Relaxed structures from a DFT study of the Hf vacancy on Hf/Si-terminated CuAl2-type Hf2Si(101)

They can include metastable forms and reference structures, such as a clean host or a free molecule. Learned potentials proposed many of the starting structures, and made any amorphous part.

A slab (Hf59Si30), relaxed in r2SCAN with the first 36 atoms held:
89
Lattice="8.099 -10.3146 0 7.8275 10.3146 0 0 0 24" pbc="T T F"
Hf 7.605 -3.672 6.5
Hf 12.914 -3.672 6.5
Hf 3.555 1.486 6.5
Hf 8.864 1.486 6.5
Hf 14.173 1.486 6.5
Hf 10.124 6.643 6.5
Si 4.951 -4.45 6.879
Si 10.259 -4.45 6.879
Si 0.901 0.708 6.879
Si 6.21 0.708 6.879
Si 11.519 0.708 6.879
Si 7.469 5.865 6.879
Hf 8.874 -6.844 7.258
Hf 4.825 -1.687 7.258
Hf 10.133 -1.687 7.258
Hf 6.084 3.471 7.258
Hf 11.393 3.471 7.258
Hf 7.343 8.628 7.258
Hf 6.336 -6.224 8.53
Hf 2.286 -1.067 8.53
Hf 7.595 -1.067 8.53
Hf 12.904 -1.067 8.53
Hf 3.546 4.091 8.53
Hf 8.855 4.091 8.53
Si 6.21 -3.461 8.909
Si 11.519 -3.461 8.909
Si 2.16 1.696 8.909
Si 7.469 1.696 8.909
Si 12.778 1.696 8.909
Si 8.729 6.854 8.909
Hf 7.605 -9.396 9.288
Hf 3.555 -4.239 9.288
Hf 8.864 -4.239 9.288
Hf 4.815 0.919 9.288
Hf 10.124 0.919 9.288
Hf 6.074 6.076 9.288
Hf 8.884 -6.85 10.53
Hf 10.157 -1.706 10.547
Hf 11.409 3.46 10.54
Hf 7.353 8.614 10.547
Hf 4.83 -1.684 10.578
Hf 6.093 3.455 10.572
Si 6.219 -7.604 10.94
Si 7.495 -2.453 10.949
Si 12.798 -2.46 10.942
Si 3.452 2.697 10.908
Si 8.754 2.708 10.93
Si 2.177 -2.441 10.955
Hf 11.439 -4.873 11.329
Hf 6.112 -4.845 11.32
Hf 7.365 0.309 11.343
Hf 12.685 0.295 11.304
Hf 8.642 5.458 11.298
Hf 2.08 0.312 11.352
Hf 7.598 -9.362 12.601
Hf 3.589 -4.184 12.62
Hf 8.901 -4.216 12.637
Hf 4.821 0.942 12.602
Hf 10.154 0.956 12.604
Hf 6.132 6.124 12.599
Si 8.804 -1.455 12.939
Si 10.058 3.721 12.943
Si 7.487 -6.603 12.964
Si 14.091 -1.443 12.962
Si 4.761 3.695 13.046
Si 3.477 -1.406 13.054
Hf 10.102 -7.356 13.232
Hf 11.44 -2.279 13.393
Hf 6.126 -2.196 13.368
Hf 7.439 2.924 13.361
Hf 12.675 2.919 13.373
Hf 8.651 8.1 13.399
Hf 6.083 -4.859 14.534
Hf 7.491 0.266 14.522
Hf 12.668 0.261 14.523
Hf 1.934 0.377 14.547
Hf 8.616 5.42 14.517
Hf 11.4 -4.984 14.637
Si 15.307 -0.453 15.048
Si 6.018 4.771 15.025
Si 8.707 -5.59 15.109
Si 10.061 -0.473 15.057
Si 11.277 4.684 15.053
Hf 3.235 -2.938 15.228
Hf 8.627 -2.806 15.245
Hf 9.904 2.277 15.223
Hf 5.771 7.432 15.243
Hf 7.382 -8.022 15.286
Si 10.016 -7.439 15.888

A slab (Hf59Si30), relaxed in r2SCAN with the first 36 atoms held:
89
Lattice="8.099 -10.3146 0 7.8275 10.3146 0 0 0 24" pbc="T T F"
Hf 7.605 -3.672 6.5
Hf 12.914 -3.672 6.5
Hf 3.555 1.486 6.5
Hf 8.864 1.486 6.5
Hf 14.173 1.486 6.5
Hf 10.124 6.643 6.5
Si 4.951 -4.45 6.879
Si 10.259 -4.45 6.879
Si 0.901 0.708 6.879
Si 6.21 0.708 6.879
Si 11.519 0.708 6.879
Si 7.469 5.865 6.879
Hf 8.874 -6.844 7.258
Hf 4.825 -1.687 7.258
Hf 10.133 -1.687 7.258
Hf 6.084 3.471 7.258
Hf 11.393 3.471 7.258
Hf 7.343 8.628 7.258
Hf 6.336 -6.224 8.53
Hf 2.286 -1.067 8.53
Hf 7.595 -1.067 8.53
Hf 12.904 -1.067 8.53
Hf 3.546 4.091 8.53
Hf 8.855 4.091 8.53
Si 6.21 -3.461 8.909
Si 11.519 -3.461 8.909
Si 2.16 1.696 8.909
Si 7.469 1.696 8.909
Si 12.778 1.696 8.909
Si 8.729 6.854 8.909
Hf 7.605 -9.396 9.288
Hf 3.555 -4.239 9.288
Hf 8.864 -4.239 9.288
Hf 4.815 0.919 9.288
Hf 10.124 0.919 9.288
Hf 6.074 6.076 9.288
Hf 6.096 3.462 10.546
Hf 11.403 3.463 10.542
Hf 8.895 -6.875 10.576
Hf 4.827 -1.699 10.562
Hf 10.144 -1.701 10.552
Hf 7.363 8.63 10.586
Si 6.226 -7.612 10.935
Si 7.487 -2.462 10.944
Si 12.783 -2.459 10.939
Si 2.18 -2.446 10.948
Si 8.747 2.718 10.944
Si 3.447 2.698 10.961
Hf 6.12 -4.863 11.312
Hf 11.433 -4.877 11.326
Hf 2.053 0.304 11.275
Hf 7.39 0.293 11.299
Hf 12.671 0.298 11.306
Hf 8.639 5.48 11.319
Hf 7.587 -9.358 12.593
Hf 3.598 -4.171 12.622
Hf 8.903 -4.233 12.632
Hf 4.904 0.973 12.612
Hf 10.14 0.968 12.62
Hf 6.124 6.143 12.629
Si 7.537 -6.623 12.973
Si 3.44 -1.364 13.014
Si 8.778 -1.449 12.96
Si 14.059 -1.422 12.974
Si 4.735 3.708 12.955
Si 10.039 3.741 12.953
Hf 10.181 -7.478 13.397
Hf 11.411 -2.269 13.396
Hf 6.117 -2.235 13.372
Hf 7.4 2.95 13.387
Hf 12.668 2.939 13.365
Hf 8.626 8.121 13.379
Hf 6.105 -4.893 14.518
Hf 7.351 0.274 14.51
Hf 12.608 0.281 14.523
Hf 8.653 5.476 14.543
Hf 11.414 -4.963 14.561
Si 15.231 -0.454 14.989
Si 8.744 -5.703 15.079
Si 9.986 -0.469 15.069
Si 4.688 -0.425 15.066
Si 11.291 4.718 15.08
Si 6.013 4.764 15.083
Hf 7.137 -8.007 15.234
Hf 3.386 -2.858 15.249
Hf 8.596 -2.877 15.232
Hf 9.873 2.322 15.232
Hf 4.887 2.318 15.254
Hf 5.798 7.472 15.254

A slab (Hf59Si30), relaxed in r2SCAN with the first 36 atoms held:
89
Lattice="8.099 -10.3146 0 7.8275 10.3146 0 0 0 24" pbc="T T F"
Hf 7.605 -3.672 6.5
Hf 12.914 -3.672 6.5
Hf 3.555 1.486 6.5
Hf 8.864 1.486 6.5
Hf 14.173 1.486 6.5
Hf 10.124 6.643 6.5
Si 4.951 -4.45 6.879
Si 10.259 -4.45 6.879
Si 0.901 0.708 6.879
Si 6.21 0.708 6.879
Si 11.519 0.708 6.879
Si 7.469 5.865 6.879
Hf 8.874 -6.844 7.258
Hf 4.825 -1.687 7.258
Hf 10.133 -1.687 7.258
Hf 6.084 3.471 7.258
Hf 11.393 3.471 7.258
Hf 7.343 8.628 7.258
Hf 6.336 -6.224 8.53
Hf 2.286 -1.067 8.53
Hf 7.595 -1.067 8.53
Hf 12.904 -1.067 8.53
Hf 3.546 4.091 8.53
Hf 8.855 4.091 8.53
Si 6.21 -3.461 8.909
Si 11.519 -3.461 8.909
Si 2.16 1.696 8.909
Si 7.469 1.696 8.909
Si 12.778 1.696 8.909
Si 8.729 6.854 8.909
Hf 7.605 -9.396 9.288
Hf 3.555 -4.239 9.288
Hf 8.864 -4.239 9.288
Hf 4.815 0.919 9.288
Hf 10.124 0.919 9.288
Hf 6.074 6.076 9.288
Hf 4.853 -1.706 10.517
Hf 10.155 -1.702 10.538
Hf 11.403 3.466 10.532
Hf 8.894 -6.87 10.566
Hf 6.085 3.452 10.585
Hf 7.376 8.625 10.574
Si 6.215 -7.59 10.916
Si 7.5 -2.453 10.944
Si 12.8 -2.456 10.933
Si 8.752 2.722 10.933
Si 2.186 -2.432 10.961
Si 3.43 2.697 10.967
Hf 6.139 -4.851 11.307
Hf 11.447 -4.87 11.33
Hf 7.41 0.305 11.308
Hf 12.668 0.302 11.297
Hf 8.644 5.474 11.314
Hf 2.079 0.315 11.386
Hf 7.506 -9.348 12.545
Hf 4.933 0.947 12.549
Hf 3.613 -4.232 12.594
Hf 8.914 -4.206 12.624
Hf 10.152 0.968 12.601
Hf 6.127 6.135 12.602
Si 3.553 -1.528 12.905
Si 8.805 -1.44 12.94
Si 7.532 -6.591 12.958
Si 14.082 -1.436 12.963
Si 10.055 3.729 12.95
Si 4.741 3.693 13.081
Hf 10.131 -7.464 13.392
Hf 6.148 -2.174 13.383
Hf 11.437 -2.236 13.371
Hf 7.447 2.944 13.376
Hf 12.688 2.955 13.356
Hf 8.682 8.193 13.435
Si 1.265 0.508 14.437
Hf 6.112 -4.863 14.521
Hf 7.426 0.28 14.494
Hf 12.63 0.314 14.49
Hf 8.632 5.463 14.531
Hf 11.423 -4.881 14.559
Hf 3.808 0.023 14.934
Si 6.018 4.794 15.033
Si 8.777 -5.652 15.072
Si 10.032 -0.459 15.054
Si 15.154 -0.481 15.098
Si 11.279 4.693 15.069
Hf 7.275 -8.016 15.218
Hf 3.313 -2.903 15.216
Hf 8.617 -2.833 15.231
Hf 9.894 2.3 15.227
Hf 5.767 7.426 15.246

A slab (Hf59Si30), relaxed in r2SCAN with the first 36 atoms held:
89
Lattice="8.099 -10.3146 0 7.8275 10.3146 0 0 0 24" pbc="T T F"
Hf 7.605 -3.672 6.5
Hf 12.914 -3.672 6.5
Hf 3.555 1.486 6.5
Hf 8.864 1.486 6.5
Hf 14.173 1.486 6.5
Hf 10.124 6.643 6.5
Si 4.951 -4.45 6.879
Si 10.259 -4.45 6.879
Si 0.901 0.708 6.879
Si 6.21 0.708 6.879
Si 11.519 0.708 6.879
Si 7.469 5.865 6.879
Hf 8.874 -6.844 7.258
Hf 4.825 -1.687 7.258
Hf 10.133 -1.687 7.258
Hf 6.084 3.471 7.258
Hf 11.393 3.471 7.258
Hf 7.343 8.628 7.258
Hf 6.336 -6.224 8.53
Hf 2.286 -1.067 8.53
Hf 7.595 -1.067 8.53
Hf 12.904 -1.067 8.53
Hf 3.546 4.091 8.53
Hf 8.855 4.091 8.53
Si 6.21 -3.461 8.909
Si 11.519 -3.461 8.909
Si 2.16 1.696 8.909
Si 7.469 1.696 8.909
Si 12.778 1.696 8.909
Si 8.729 6.854 8.909
Hf 7.605 -9.396 9.288
Hf 3.555 -4.239 9.288
Hf 8.864 -4.239 9.288
Hf 4.815 0.919 9.288
Hf 10.124 0.919 9.288
Hf 6.074 6.076 9.288
Hf 4.84 -1.7 10.527
Hf 6.101 3.458 10.548
Hf 11.406 3.46 10.545
Hf 8.889 -6.867 10.564
Hf 10.155 -1.701 10.551
Hf 7.362 8.62 10.564
Si 7.495 -2.453 10.939
Si 12.797 -2.454 10.937
Si 8.75 2.716 10.946
Si 6.231 -7.611 10.951
Si 2.179 -2.436 10.957
Si 3.443 2.703 10.956
Hf 6.125 -4.853 11.315
Hf 11.428 -4.857 11.319
Hf 2.081 0.299 11.253
Hf 7.384 0.301 11.319
Hf 12.685 0.297 11.306
Hf 8.637 5.473 11.309
Hf 7.634 -9.356 12.634
Hf 3.581 -4.183 12.62
Hf 8.9 -4.199 12.639
Hf 4.867 0.957 12.644
Hf 10.152 0.965 12.61
Hf 6.12 6.132 12.625
Si 3.505 -1.418 12.949
Si 4.733 3.715 12.923
Si 7.533 -6.601 12.973
Si 8.799 -1.438 12.95
Si 14.095 -1.418 12.972
Si 10.035 3.73 12.953
Hf 6.13 -2.198 13.349
Hf 10.184 -7.408 13.4
Hf 11.437 -2.252 13.389
Hf 7.385 2.924 13.399
Hf 12.68 2.949 13.387
Hf 8.652 8.136 13.419
Si 2.038 0.298 14.07
Hf 6.098 -4.853 14.528
Hf 7.407 0.286 14.492
Hf 12.637 0.286 14.528
Hf 11.421 -4.93 14.553
Hf 8.637 5.449 14.555
Si 15.242 -0.483 15.032
Si 8.749 -5.638 15.088
Si 10.019 -0.46 15.065
Si 5.984 4.717 15.088
Si 11.286 4.728 15.1
Hf 7.203 -7.985 15.238
Hf 3.34 -2.894 15.198
Hf 8.571 -2.817 15.246
Hf 9.901 2.304 15.227
Hf 4.612 2.381 15.186
Hf 5.855 7.446 15.253

A slab (Hf59Si30), relaxed in r2SCAN with the first 36 atoms held:
89
Lattice="8.099 -10.3146 0 7.8275 10.3146 0 0 0 24" pbc="T T F"
Hf 7.605 -3.672 6.5
Hf 12.914 -3.672 6.5
Hf 3.555 1.486 6.5
Hf 8.864 1.486 6.5
Hf 14.173 1.486 6.5
Hf 10.124 6.643 6.5
Si 4.951 -4.45 6.879
Si 10.259 -4.45 6.879
Si 0.901 0.708 6.879
Si 6.21 0.708 6.879
Si 11.519 0.708 6.879
Si 7.469 5.865 6.879
Hf 8.874 -6.844 7.258
Hf 4.825 -1.687 7.258
Hf 10.133 -1.687 7.258
Hf 6.084 3.471 7.258
Hf 11.393 3.471 7.258
Hf 7.343 8.628 7.258
Hf 6.336 -6.224 8.53
Hf 2.286 -1.067 8.53
Hf 7.595 -1.067 8.53
Hf 12.904 -1.067 8.53
Hf 3.546 4.091 8.53
Hf 8.855 4.091 8.53
Si 6.21 -3.461 8.909
Si 11.519 -3.461 8.909
Si 2.16 1.696 8.909
Si 7.469 1.696 8.909
Si 12.778 1.696 8.909
Si 8.729 6.854 8.909
Hf 7.605 -9.396 9.288
Hf 3.555 -4.239 9.288
Hf 8.864 -4.239 9.288
Hf 4.815 0.919 9.288
Hf 10.124 0.919 9.288
Hf 6.074 6.076 9.288
Hf 4.851 -1.702 10.527
Hf 10.15 -1.701 10.545
Hf 8.891 -6.863 10.559
Hf 6.097 3.454 10.55
Hf 11.41 3.46 10.555
Hf 7.366 8.623 10.572
Si 7.495 -2.45 10.937
Si 2.182 -2.441 10.946
Si 3.44 2.709 10.942
Si 8.753 2.717 10.947
Si 6.238 -7.616 10.965
Si 12.805 -2.447 10.95
Hf 6.118 -4.853 11.31
Hf 11.429 -4.863 11.308
Hf 2.066 0.307 11.272
Hf 7.398 0.3 11.302
Hf 12.694 0.3 11.314
Hf 8.641 5.478 11.32
Hf 3.574 -4.182 12.642
Hf 8.905 -4.192 12.617
Hf 4.86 0.941 12.583
Hf 10.162 0.973 12.629
Hf 6.112 6.11 12.621
Hf 7.633 -9.37 12.698
Si 7.526 -6.593 12.941
Si 3.52 -1.463 12.895
Si 4.722 3.697 12.948
Si 8.786 -1.425 12.956
Si 14.094 -1.439 12.979
Si 10.035 3.737 12.97
Hf 10.16 -7.391 13.377
Hf 6.129 -2.227 13.375
Hf 11.427 -2.235 13.396
Hf 7.39 2.938 13.391
Hf 12.689 2.947 13.417
Hf 8.634 8.16 13.373
Si 2.325 0.338 14.125
Hf 6.094 -4.895 14.543
Hf 11.403 -4.917 14.541
Hf 7.353 0.294 14.514
Hf 12.658 0.265 14.499
Hf 8.611 5.488 14.531
Si 8.766 -5.592 15.069
Si 4.733 -0.497 15.054
Si 10.012 -0.441 15.069
Si 5.948 4.655 15.072
Si 11.249 4.746 15.108
Hf 7.257 -7.852 15.238
Hf 3.253 -2.801 15.242
Hf 8.601 -2.833 15.234
Hf 4.528 2.226 15.2
Hf 9.848 2.324 15.245
Hf 5.744 7.401 15.203

A slab (Hf59Si30), relaxed in r2SCAN with the first 36 atoms held:
89
Lattice="8.099 -10.3146 0 7.8275 10.3146 0 0 0 24" pbc="T T F"
Hf 7.605 -3.672 6.5
Hf 12.914 -3.672 6.5
Hf 3.555 1.486 6.5
Hf 8.864 1.486 6.5
Hf 14.173 1.486 6.5
Hf 10.124 6.643 6.5
Si 4.951 -4.45 6.879
Si 10.259 -4.45 6.879
Si 0.901 0.708 6.879
Si 6.21 0.708 6.879
Si 11.519 0.708 6.879
Si 7.469 5.865 6.879
Hf 8.874 -6.844 7.258
Hf 4.825 -1.687 7.258
Hf 10.133 -1.687 7.258
Hf 6.084 3.471 7.258
Hf 11.393 3.471 7.258
Hf 7.343 8.628 7.258
Hf 6.336 -6.224 8.53
Hf 2.286 -1.067 8.53
Hf 7.595 -1.067 8.53
Hf 12.904 -1.067 8.53
Hf 3.546 4.091 8.53
Hf 8.855 4.091 8.53
Si 6.21 -3.461 8.909
Si 11.519 -3.461 8.909
Si 2.16 1.696 8.909
Si 7.469 1.696 8.909
Si 12.778 1.696 8.909
Si 8.729 6.854 8.909
Hf 7.605 -9.396 9.288
Hf 3.555 -4.239 9.288
Hf 8.864 -4.239 9.288
Hf 4.815 0.919 9.288
Hf 10.124 0.919 9.288
Hf 6.074 6.076 9.288
Hf 4.831 -1.687 10.527
Hf 10.157 -1.697 10.543
Hf 7.36 8.613 10.544
Hf 8.891 -6.846 10.558
Hf 6.09 3.448 10.587
Hf 11.413 3.464 10.555
Si 6.225 -7.601 10.945
Si 12.802 -2.455 10.933
Si 2.178 -2.449 10.945
Si 7.511 -2.445 10.922
Si 3.44 2.694 10.942
Si 8.75 2.707 10.943
Hf 11.442 -4.871 11.331
Hf 6.128 -4.848 11.307
Hf 2.079 0.309 11.335
Hf 12.686 0.301 11.308
Hf 8.646 5.46 11.313
Hf 7.355 0.314 11.359
Hf 7.624 -9.353 12.611
Hf 3.587 -4.195 12.594
Hf 8.914 -4.206 12.619
Hf 4.802 0.935 12.637
Hf 10.165 0.966 12.626
Hf 6.119 6.123 12.596
Si 14.101 -1.438 12.949
Si 7.503 -6.579 12.972
Si 3.474 -1.452 12.952
Si 8.799 -1.453 12.956
Si 10.064 3.732 12.96
Si 4.747 3.69 13.077
Hf 10.099 -7.418 13.311
Hf 6.103 -2.178 13.254
Hf 11.456 -2.236 13.37
Hf 7.441 2.924 13.396
Hf 12.697 2.929 13.388
Hf 8.648 8.09 13.384
Hf 1.983 0.243 14.494
Hf 12.678 0.273 14.518
Hf 8.642 5.434 14.539
Hf 11.442 -4.879 14.559
Hf 6.122 -4.808 14.617
Hf 7.446 0.185 14.609
Si 6.031 4.811 15.03
Si 8.782 -5.633 15.071
Si 15.313 -0.46 15.054
Si 10.052 -0.448 15.072
Si 11.312 4.731 15.063
Hf 7.373 -8.021 15.236
Hf 3.524 -2.841 15.233
Hf 9.88 2.303 15.243
Hf 5.779 7.47 15.234
Hf 8.673 -2.842 15.302
Si 6.159 -2.365 15.923

A slab (Hf59Si30), relaxed in r2SCAN with the first 36 atoms held:
89
Lattice="8.099 -10.3146 0 7.8275 10.3146 0 0 0 24" pbc="T T F"
Hf 7.605 -3.672 6.5
Hf 12.914 -3.672 6.5
Hf 3.555 1.486 6.5
Hf 8.864 1.486 6.5
Hf 14.173 1.486 6.5
Hf 10.124 6.643 6.5
Si 4.951 -4.45 6.879
Si 10.259 -4.45 6.879
Si 0.901 0.708 6.879
Si 6.21 0.708 6.879
Si 11.519 0.708 6.879
Si 7.469 5.865 6.879
Hf 8.874 -6.844 7.258
Hf 4.825 -1.687 7.258
Hf 10.133 -1.687 7.258
Hf 6.084 3.471 7.258
Hf 11.393 3.471 7.258
Hf 7.343 8.628 7.258
Hf 6.336 -6.224 8.53
Hf 2.286 -1.067 8.53
Hf 7.595 -1.067 8.53
Hf 12.904 -1.067 8.53
Hf 3.546 4.091 8.53
Hf 8.855 4.091 8.53
Si 6.21 -3.461 8.909
Si 11.519 -3.461 8.909
Si 2.16 1.696 8.909
Si 7.469 1.696 8.909
Si 12.778 1.696 8.909
Si 8.729 6.854 8.909
Hf 7.605 -9.396 9.288
Hf 3.555 -4.239 9.288
Hf 8.864 -4.239 9.288
Hf 4.815 0.919 9.288
Hf 10.124 0.919 9.288
Hf 6.074 6.076 9.288
Hf 4.84 -1.696 10.495
Hf 10.159 -1.699 10.547
Hf 8.891 -6.862 10.564
Hf 6.106 3.454 10.554
Hf 11.414 3.464 10.569
Hf 7.369 8.618 10.558
Si 7.511 -2.454 10.913
Si 2.178 -2.439 10.949
Si 12.81 -2.444 10.944
Si 6.239 -7.614 10.973
Si 3.444 2.702 10.956
Si 8.751 2.711 10.961
Hf 2.052 0.306 11.243
Hf 6.123 -4.852 11.311
Hf 11.436 -4.856 11.312
Hf 7.38 0.299 11.33
Hf 12.694 0.303 11.312
Hf 8.646 5.48 11.32
Hf 3.565 -4.179 12.619
Hf 8.909 -4.2 12.619
Hf 10.171 0.97 12.637
Hf 6.115 6.117 12.605
Hf 7.64 -9.372 12.705
Hf 4.838 0.953 12.652
Si 3.495 -1.439 12.884
Si 4.732 3.707 12.921
Si 7.534 -6.586 12.964
Si 8.799 -1.438 12.971
Si 14.103 -1.435 12.957
Si 10.034 3.742 12.98
Hf 6.108 -2.207 13.235
Hf 10.183 -7.391 13.396
Hf 11.456 -2.235 13.392
Hf 7.38 2.903 13.433
Hf 12.691 2.946 13.428
Hf 8.629 8.163 13.379
Si 2.126 0.274 14.046
Hf 11.444 -4.921 14.544
Hf 12.664 0.265 14.501
Hf 6.121 -4.821 14.613
Hf 7.33 0.188 14.584
Hf 8.63 5.495 14.551
Si 8.79 -5.593 15.074
Si 10.019 -0.435 15.075
Si 6.009 4.726 15.086
Si 11.279 4.784 15.103
Hf 7.271 -7.864 15.248
Hf 3.52 -2.749 15.221
Hf 4.649 2.406 15.2
Hf 5.839 7.444 15.198
Hf 8.669 -2.827 15.311
Hf 9.893 2.324 15.253
Si 6.152 -2.323 15.901
